Relaxed structures from a DFT study of the reaction GeH4(g) + H* → GeH3* + H2(g) (exchange with a surface group; the molecule's Ge atom gives one of its own H atoms to the leaving group, and takes the surface's) at a surface Si atom on H-covered Si(001)-2×1, with one Ge atom just under the site

They can include metastable forms and reference structures, such as a clean host or a free molecule. Learned potentials proposed many of the starting structures, and made any amorphous part.

A slab (Ge2H52Si111), relaxed in r2SCAN+rVV10 with the first 64 atoms held:
165
Lattice="15.3748 0 0 0 15.3748 0 0 0 27.5" pbc="T T F"
H 1.922 0.789 6
H 5.766 0.789 6
H 9.609 0.789 6
H 13.453 0.789 6
H 1.922 3.055 6
H 5.766 3.055 6
H 9.609 3.055 6
H 13.453 3.055 6
H 1.922 4.633 6
H 5.766 4.633 6
H 9.609 4.633 6
H 13.453 4.633 6
H 1.922 6.899 6
H 5.766 6.899 6
H 9.609 6.899 6
H 13.453 6.899 6
H 1.922 8.476 6
H 5.766 8.476 6
H 9.609 8.476 6
H 13.453 8.476 6
H 1.922 10.742 6
H 5.766 10.742 6
H 9.609 10.742 6
H 13.453 10.742 6
H 1.922 12.32 6
H 5.766 12.32 6
H 9.609 12.32 6
H 13.453 12.32 6
H 1.922 14.586 6
H 5.766 14.586 6
H 9.609 14.586 6
H 13.453 14.586 6
Si 1.922 1.922 6.968
Si 5.766 1.922 6.968
Si 9.609 1.922 6.968
Si 13.453 1.922 6.968
Si 1.922 5.766 6.968
Si 5.766 5.766 6.968
Si 9.609 5.766 6.968
Si 13.453 5.766 6.968
Si 1.922 9.609 6.968
Si 5.766 9.609 6.968
Si 9.609 9.609 6.968
Si 13.453 9.609 6.968
Si 1.922 13.453 6.968
Si 5.766 13.453 6.968
Si 9.609 13.453 6.968
Si 13.453 13.453 6.968
Si 0 1.922 8.327
Si 3.844 1.922 8.327
Si 7.687 1.922 8.327
Si 11.531 1.922 8.327
Si 0 5.766 8.327
Si 3.844 5.766 8.327
Si 7.687 5.766 8.327
Si 11.531 5.766 8.327
Si 0 9.609 8.327
Si 3.844 9.609 8.327
Si 7.687 9.609 8.327
Si 11.531 9.609 8.327
Si 0 13.453 8.327
Si 3.844 13.453 8.327
Si 7.687 13.453 8.327
Si 11.531 13.453 8.327
Si 3.878 0 9.685
Si 7.655 0 9.684
Si 11.564 0 9.682
Si 15.343 0 9.682
Si 3.875 3.842 9.683
Si 7.654 3.844 9.685
Si 11.563 3.843 9.683
Si 15.34 3.843 9.683
Si 3.875 7.689 9.684
Si 7.654 7.687 9.687
Si 11.563 7.688 9.683
Si 15.342 7.688 9.683
Si 3.878 11.53 9.686
Si 7.654 11.53 9.686
Si 11.563 11.53 9.683
Si 15.344 11.531 9.683
Si 1.923 0.001 10.956
Si 9.61 0.001 10.957
Si 1.92 3.842 10.956
Si 9.61 3.843 10.959
Si 1.921 7.689 10.959
Si 9.609 7.688 10.961
Si 1.924 11.53 10.96
Si 9.609 11.529 10.96
Si 5.767 0 11.129
Si 13.454 0.001 11.12
Si 5.762 3.841 11.125
Si 13.452 3.843 11.124
Si 5.762 7.693 11.128
Si 13.452 7.686 11.123
Si 5.767 11.528 11.131
Si 13.454 11.532 11.121
Si 1.922 1.922 12.274
Si 9.611 1.922 12.276
Si 1.911 5.765 12.27
Si 9.622 5.765 12.271
Si 1.926 9.609 12.279
Si 9.609 9.609 12.28
Si 1.922 13.454 12.271
Si 9.611 13.453 12.272
Si 5.767 1.923 12.532
Si 13.455 1.92 12.523
Si 5.736 5.766 12.516
Si 13.451 5.764 12.526
Si 5.767 9.609 12.542
Si 13.455 9.609 12.519
Si 5.767 13.452 12.53
Si 13.455 13.456 12.519
Si 0.109 1.921 13.765
Si 3.733 1.922 13.769
Si 7.801 1.914 13.772
Si 11.428 1.919 13.766
Si 0.103 5.764 13.766
Si 3.718 5.764 13.764
Ge 7.78 5.765 13.796
Si 11.424 5.764 13.769
Si 0.106 9.608 13.763
Si 3.734 9.609 13.784
Si 7.802 9.616 13.784
Si 11.431 9.61 13.763
Si 0.107 13.456 13.761
Si 3.733 13.455 13.766
Si 7.801 13.453 13.767
Si 11.428 13.456 13.76
Si 0.716 0 14.985
Si 3.124 0 14.988
Si 0.712 3.843 14.986
Si 3.12 3.843 14.987
Si 8.423 3.81 15.016
Si 10.828 3.838 14.991
Si 0.708 7.687 14.985
Si 3.114 7.682 14.989
Si 8.43 7.716 15.019
Si 10.833 7.692 14.99
Si 0.704 11.533 14.98
Si 3.109 11.538 14.985
Si 8.426 11.54 14.987
Si 10.831 11.534 14.98
Si 8.411 15.369 14.988
Si 10.819 15.373 14.986
H 0.175 3.842 16.379
H 3.657 3.85 16.38
H 7.895 3.803 16.413
H 11.377 3.838 16.38
H 0.17 7.687 16.378
H 3.641 7.657 16.385
H 7.912 7.71 16.418
H 11.383 7.692 16.378
H 5.756 9.685 16.38
H 0.17 11.535 16.374
H 11.367 11.536 16.374
H 3.616 11.564 16.388
H 7.918 11.555 16.39
H 0.178 15.373 16.378
H 3.659 15.373 16.382
H 7.876 15.369 16.382
H 11.357 15.371 16.378
Ge 5.676 9.964 17.877
H 5.815 11.459 18.119
H 4.332 9.485 18.404
H 6.803 9.224 18.583

A slab (Ge2H52Si111), relaxed in r2SCAN+rVV10 with the first 64 atoms held:
165
Lattice="15.3748 0 0 0 15.3748 0 0 0 27.5" pbc="T T F"
H 1.922 0.789 6
H 5.766 0.789 6
H 9.609 0.789 6
H 13.453 0.789 6
H 1.922 3.055 6
H 5.766 3.055 6
H 9.609 3.055 6
H 13.453 3.055 6
H 1.922 4.633 6
H 5.766 4.633 6
H 9.609 4.633 6
H 13.453 4.633 6
H 1.922 6.899 6
H 5.766 6.899 6
H 9.609 6.899 6
H 13.453 6.899 6
H 1.922 8.476 6
H 5.766 8.476 6
H 9.609 8.476 6
H 13.453 8.476 6
H 1.922 10.742 6
H 5.766 10.742 6
H 9.609 10.742 6
H 13.453 10.742 6
H 1.922 12.32 6
H 5.766 12.32 6
H 9.609 12.32 6
H 13.453 12.32 6
H 1.922 14.586 6
H 5.766 14.586 6
H 9.609 14.586 6
H 13.453 14.586 6
Si 1.922 1.922 6.968
Si 5.766 1.922 6.968
Si 9.609 1.922 6.968
Si 13.453 1.922 6.968
Si 1.922 5.766 6.968
Si 5.766 5.766 6.968
Si 9.609 5.766 6.968
Si 13.453 5.766 6.968
Si 1.922 9.609 6.968
Si 5.766 9.609 6.968
Si 9.609 9.609 6.968
Si 13.453 9.609 6.968
Si 1.922 13.453 6.968
Si 5.766 13.453 6.968
Si 9.609 13.453 6.968
Si 13.453 13.453 6.968
Si 0 1.922 8.327
Si 3.844 1.922 8.327
Si 7.687 1.922 8.327
Si 11.531 1.922 8.327
Si 0 5.766 8.327
Si 3.844 5.766 8.327
Si 7.687 5.766 8.327
Si 11.531 5.766 8.327
Si 0 9.609 8.327
Si 3.844 9.609 8.327
Si 7.687 9.609 8.327
Si 11.531 9.609 8.327
Si 0 13.453 8.327
Si 3.844 13.453 8.327
Si 7.687 13.453 8.327
Si 11.531 13.453 8.327
Si 3.878 0 9.685
Si 7.655 0 9.684
Si 11.565 0 9.683
Si 15.344 0 9.683
Si 3.875 3.843 9.683
Si 7.655 3.845 9.686
Si 11.563 3.843 9.684
Si 15.341 3.844 9.684
Si 3.875 7.688 9.684
Si 7.655 7.686 9.686
Si 11.563 7.688 9.684
Si 15.341 7.687 9.684
Si 3.878 11.531 9.684
Si 7.655 11.531 9.684
Si 11.565 11.531 9.683
Si 15.344 11.532 9.683
Si 1.923 0 10.958
Si 9.61 0 10.957
Si 1.92 3.843 10.958
Si 9.61 3.845 10.961
Si 1.92 7.688 10.958
Si 9.61 7.685 10.962
Si 1.923 11.531 10.958
Si 9.61 11.531 10.956
Si 5.767 0.001 11.127
Si 13.455 -0.001 11.123
Si 5.763 3.842 11.125
Si 13.452 3.845 11.127
Si 5.763 7.689 11.126
Si 13.452 7.686 11.127
Si 5.767 11.53 11.127
Si 13.455 11.532 11.122
Si 1.922 1.922 12.274
Si 9.611 1.921 12.273
Si 1.913 5.765 12.273
Si 9.622 5.765 12.279
Si 1.922 9.609 12.274
Si 9.61 9.611 12.271
Si 1.923 13.453 12.274
Si 9.611 13.453 12.272
Si 5.767 1.922 12.531
Si 13.456 1.92 12.523
Si 5.739 5.766 12.519
Si 13.45 5.765 12.532
Si 5.767 9.609 12.531
Si 13.457 9.612 12.522
Si 5.767 13.452 12.528
Si 13.455 13.453 12.525
Si 0.109 1.921 13.767
Si 3.734 1.922 13.769
Si 7.801 1.914 13.769
Si 11.427 1.918 13.762
Si 0.105 5.765 13.77
Si 3.72 5.765 13.767
Ge 7.779 5.765 13.807
Si 11.424 5.764 13.78
Si 0.109 9.61 13.766
Si 3.734 9.609 13.769
Si 7.801 9.617 13.768
Si 11.427 9.615 13.759
Si 0.11 13.452 13.766
Si 3.735 13.452 13.768
Si 7.799 13.452 13.766
Si 11.425 13.453 13.765
Si 0.718 -0.001 14.986
Si 3.126 0 14.987
Si 10.818 -0.001 14.985
Si 0.713 3.842 14.989
Si 3.121 3.843 14.989
Si 8.423 3.804 15.021
Si 10.829 3.831 14.996
Si 0.713 7.688 14.988
Si 3.121 7.688 14.988
Si 8.423 7.727 15.02
Si 10.829 7.701 14.988
Si 0.717 11.531 14.987
Si 3.126 11.531 14.988
Si 8.409 11.536 14.986
Si 10.818 11.532 14.984
Si 8.409 15.369 14.986
H 3.661 0 16.381
H 11.355 0 16.377
H 0.176 3.841 16.382
H 3.657 3.847 16.382
H 7.887 3.781 16.414
H 11.388 3.813 16.38
H 0.175 7.689 16.381
H 3.657 7.685 16.382
H 7.89 7.749 16.413
H 11.395 7.724 16.369
H 0.181 11.53 16.38
H 3.66 11.531 16.382
H 7.874 11.534 16.38
H 11.357 11.528 16.377
H 0.181 15.373 16.38
H 7.874 15.371 16.38
H 9.516 5.658 17.531
H 11.732 5.971 18.602
Ge 10.237 6.201 18.758
H 9.956 7.69 18.88
H 9.734 5.477 19.998

A slab (Ge2H52Si111), relaxed in r2SCAN+rVV10 with the first 64 atoms held:
165
Lattice="15.3748 0 0 0 15.3748 0 0 0 27.5" pbc="T T F"
H 1.922 0.789 6
H 5.766 0.789 6
H 9.609 0.789 6
H 13.453 0.789 6
H 1.922 3.055 6
H 5.766 3.055 6
H 9.609 3.055 6
H 13.453 3.055 6
H 1.922 4.633 6
H 5.766 4.633 6
H 9.609 4.633 6
H 13.453 4.633 6
H 1.922 6.899 6
H 5.766 6.899 6
H 9.609 6.899 6
H 13.453 6.899 6
H 1.922 8.476 6
H 5.766 8.476 6
H 9.609 8.476 6
H 13.453 8.476 6
H 1.922 10.742 6
H 5.766 10.742 6
H 9.609 10.742 6
H 13.453 10.742 6
H 1.922 12.32 6
H 5.766 12.32 6
H 9.609 12.32 6
H 13.453 12.32 6
H 1.922 14.586 6
H 5.766 14.586 6
H 9.609 14.586 6
H 13.453 14.586 6
Si 1.922 1.922 6.968
Si 5.766 1.922 6.968
Si 9.609 1.922 6.968
Si 13.453 1.922 6.968
Si 1.922 5.766 6.968
Si 5.766 5.766 6.968
Si 9.609 5.766 6.968
Si 13.453 5.766 6.968
Si 1.922 9.609 6.968
Si 5.766 9.609 6.968
Si 9.609 9.609 6.968
Si 13.453 9.609 6.968
Si 1.922 13.453 6.968
Si 5.766 13.453 6.968
Si 9.609 13.453 6.968
Si 13.453 13.453 6.968
Si 0 1.922 8.327
Si 3.844 1.922 8.327
Si 7.687 1.922 8.327
Si 11.531 1.922 8.327
Si 0 5.766 8.327
Si 3.844 5.766 8.327
Si 7.687 5.766 8.327
Si 11.531 5.766 8.327
Si 0 9.609 8.327
Si 3.844 9.609 8.327
Si 7.687 9.609 8.327
Si 11.531 9.609 8.327
Si 0 13.453 8.327
Si 3.844 13.453 8.327
Si 7.687 13.453 8.327
Si 11.531 13.453 8.327
Si 3.878 0 9.684
Si 7.655 0 9.684
Si 11.565 0 9.683
Si 15.343 0 9.683
Si 3.875 3.843 9.683
Si 7.655 3.845 9.686
Si 11.563 3.843 9.684
Si 15.34 3.844 9.684
Si 3.875 7.688 9.683
Si 7.655 7.686 9.686
Si 11.563 7.687 9.684
Si 15.34 7.687 9.684
Si 3.877 11.531 9.684
Si 7.654 11.531 9.684
Si 11.565 11.531 9.683
Si 15.344 11.531 9.683
Si 1.923 0 10.958
Si 9.61 0 10.957
Si 1.92 3.843 10.958
Si 9.61 3.845 10.962
Si 1.92 7.688 10.958
Si 9.61 7.686 10.961
Si 1.923 11.531 10.958
Si 9.61 11.532 10.955
Si 5.767 0.001 11.127
Si 13.455 -0.001 11.123
Si 5.763 3.842 11.125
Si 13.451 3.845 11.127
Si 5.763 7.689 11.125
Si 13.452 7.686 11.127
Si 5.766 11.53 11.127
Si 13.455 11.532 11.123
Si 1.922 1.922 12.274
Si 9.611 1.921 12.274
Si 1.913 5.765 12.273
Si 9.622 5.765 12.278
Si 1.922 9.609 12.274
Si 9.61 9.611 12.271
Si 1.923 13.453 12.274
Si 9.611 13.453 12.272
Si 5.767 1.922 12.531
Si 13.455 1.92 12.524
Si 5.738 5.766 12.519
Si 13.449 5.765 12.532
Si 5.766 9.609 12.53
Si 13.456 9.611 12.523
Si 5.767 13.453 12.528
Si 13.455 13.453 12.525
Si 0.109 1.921 13.766
Si 3.734 1.922 13.769
Si 7.801 1.914 13.769
Si 11.426 1.918 13.763
Si 0.105 5.765 13.77
Si 3.721 5.766 13.767
Ge 7.779 5.766 13.806
Si 11.423 5.765 13.781
Si 0.109 9.61 13.767
Si 3.734 9.609 13.769
Si 7.8 9.618 13.767
Si 11.426 9.615 13.759
Si 0.11 13.453 13.767
Si 3.735 13.453 13.768
Si 7.799 13.453 13.766
Si 11.424 13.453 13.765
Si 0.718 0 14.987
Si 3.126 0 14.987
Si 10.817 -0.001 14.985
Si 0.713 3.842 14.988
Si 3.121 3.843 14.988
Si 8.422 3.806 15.021
Si 10.829 3.832 14.996
Si 0.712 7.688 14.988
Si 3.121 7.688 14.989
Si 8.421 7.727 15.019
Si 10.827 7.701 14.99
Si 0.717 11.531 14.987
Si 3.126 11.531 14.987
Si 8.409 11.536 14.986
Si 10.817 11.532 14.984
Si 8.409 15.369 14.986
H 0.182 -0.001 16.38
H 3.661 0 16.381
H 11.354 -0.001 16.378
H 0.177 3.839 16.381
H 3.658 3.847 16.381
H 7.885 3.787 16.413
H 11.39 3.814 16.379
H 0.174 7.688 16.381
H 3.657 7.685 16.382
H 7.883 7.749 16.41
H 11.394 7.723 16.371
H 0.181 11.531 16.38
H 3.661 11.532 16.381
H 7.875 11.531 16.38
H 11.354 11.53 16.378
H 7.873 15.37 16.38
H 9.613 5.678 17.435
Ge 10.091 6.249 18.763
H 9.722 7.723 18.832
H 11.6 6.093 18.86
H 9.422 5.495 19.901

A slab (Ge2H50Si111), relaxed in r2SCAN+rVV10 with the first 64 atoms held:
163
Lattice="15.3748 0 0 0 15.3748 0 0 0 27.5" pbc="T T F"
H 1.922 0.789 6
H 5.766 0.789 6
H 9.609 0.789 6
H 13.453 0.789 6
H 1.922 3.055 6
H 5.766 3.055 6
H 9.609 3.055 6
H 13.453 3.055 6
H 1.922 4.633 6
H 5.766 4.633 6
H 9.609 4.633 6
H 13.453 4.633 6
H 1.922 6.899 6
H 5.766 6.899 6
H 9.609 6.899 6
H 13.453 6.899 6
H 1.922 8.476 6
H 5.766 8.476 6
H 9.609 8.476 6
H 13.453 8.476 6
H 1.922 10.742 6
H 5.766 10.742 6
H 9.609 10.742 6
H 13.453 10.742 6
H 1.922 12.32 6
H 5.766 12.32 6
H 9.609 12.32 6
H 13.453 12.32 6
H 1.922 14.586 6
H 5.766 14.586 6
H 9.609 14.586 6
H 13.453 14.586 6
Si 1.922 1.922 6.968
Si 5.766 1.922 6.968
Si 9.609 1.922 6.968
Si 13.453 1.922 6.968
Si 1.922 5.766 6.968
Si 5.766 5.766 6.968
Si 9.609 5.766 6.968
Si 13.453 5.766 6.968
Si 1.922 9.609 6.968
Si 5.766 9.609 6.968
Si 9.609 9.609 6.968
Si 13.453 9.609 6.968
Si 1.922 13.453 6.968
Si 5.766 13.453 6.968
Si 9.609 13.453 6.968
Si 13.453 13.453 6.968
Si 0 1.922 8.327
Si 3.844 1.922 8.327
Si 7.687 1.922 8.327
Si 11.531 1.922 8.327
Si 0 5.766 8.327
Si 3.844 5.766 8.327
Si 7.687 5.766 8.327
Si 11.531 5.766 8.327
Si 0 9.609 8.327
Si 3.844 9.609 8.327
Si 7.687 9.609 8.327
Si 11.531 9.609 8.327
Si 0 13.453 8.327
Si 3.844 13.453 8.327
Si 7.687 13.453 8.327
Si 11.531 13.453 8.327
Si 3.878 0 9.685
Si 7.655 0 9.685
Si 11.564 0 9.684
Si 15.343 0 9.684
Si 3.874 3.843 9.683
Si 7.654 3.845 9.686
Si 11.563 3.843 9.683
Si 15.34 3.843 9.684
Si 3.874 7.688 9.683
Si 7.654 7.687 9.686
Si 11.563 7.688 9.684
Si 15.34 7.688 9.684
Si 3.878 11.531 9.685
Si 7.655 11.531 9.684
Si 11.566 11.531 9.682
Si 15.344 11.531 9.683
Si 1.923 0 10.958
Si 9.61 0.001 10.959
Si 1.92 3.843 10.958
Si 9.61 3.843 10.959
Si 1.92 7.688 10.958
Si 9.61 7.688 10.96
Si 1.924 11.53 10.959
Si 9.612 11.532 10.956
Si 5.766 0.001 11.127
Si 13.454 -0.001 11.125
Si 5.762 3.842 11.125
Si 13.452 3.843 11.125
Si 5.762 7.69 11.124
Si 13.451 7.687 11.126
Si 5.767 11.529 11.128
Si 13.455 11.532 11.123
Si 1.922 1.921 12.274
Si 9.611 1.922 12.276
Si 1.912 5.765 12.273
Si 9.621 5.765 12.272
Si 1.924 9.609 12.276
Si 9.614 9.612 12.272
Si 1.923 13.453 12.274
Si 9.611 13.453 12.273
Si 5.766 1.923 12.532
Si 13.454 1.92 12.526
Si 5.734 5.766 12.516
Si 13.45 5.764 12.528
Si 5.767 9.607 12.533
Si 13.455 9.612 12.524
Si 5.766 13.453 12.528
Si 13.454 13.453 12.527
Si 0.109 1.921 13.767
Si 3.734 1.922 13.77
Si 7.799 1.915 13.771
Si 11.426 1.92 13.768
Si 0.103 5.764 13.768
Si 3.719 5.766 13.768
Ge 7.777 5.766 13.797
Si 11.422 5.763 13.771
Si 0.109 9.611 13.766
Si 3.735 9.607 13.773
Si 7.805 9.616 13.765
Si 11.427 9.614 13.765
Si 0.11 13.452 13.767
Si 3.735 13.453 13.769
Si 7.798 13.453 13.765
Si 11.423 13.452 13.767
Si 0.718 -0.001 14.987
Si 3.126 -0.001 14.988
Si 0.713 3.842 14.987
Si 3.121 3.843 14.989
Si 8.419 3.81 15.018
Si 10.824 3.838 14.994
Si 0.708 7.688 14.985
Si 3.115 7.687 14.99
Si 8.419 7.724 15.023
Si 10.824 7.693 14.986
Si 0.718 11.531 14.988
Si 3.127 11.531 14.989
Si 8.406 11.535 14.986
Si 10.814 11.533 14.989
Si 8.408 15.369 14.987
Si 10.816 15.373 14.987
H 0.182 -0.001 16.381
H 3.661 0 16.382
H 0.176 3.841 16.38
H 3.658 3.847 16.382
H 7.89 3.796 16.414
H 11.373 3.84 16.383
H 0.172 7.689 16.378
H 3.639 7.68 16.387
H 11.369 7.693 16.376
H 0.181 11.53 16.381
H 3.661 11.532 16.383
H 7.867 11.533 16.379
H 11.351 11.534 16.382
H 7.872 15.37 16.38
H 11.351 15.372 16.381
Ge 7.602 7.784 17.248
H 6.099 8.059 17.255
H 7.854 6.451 17.949
H 8.297 8.886 18.044
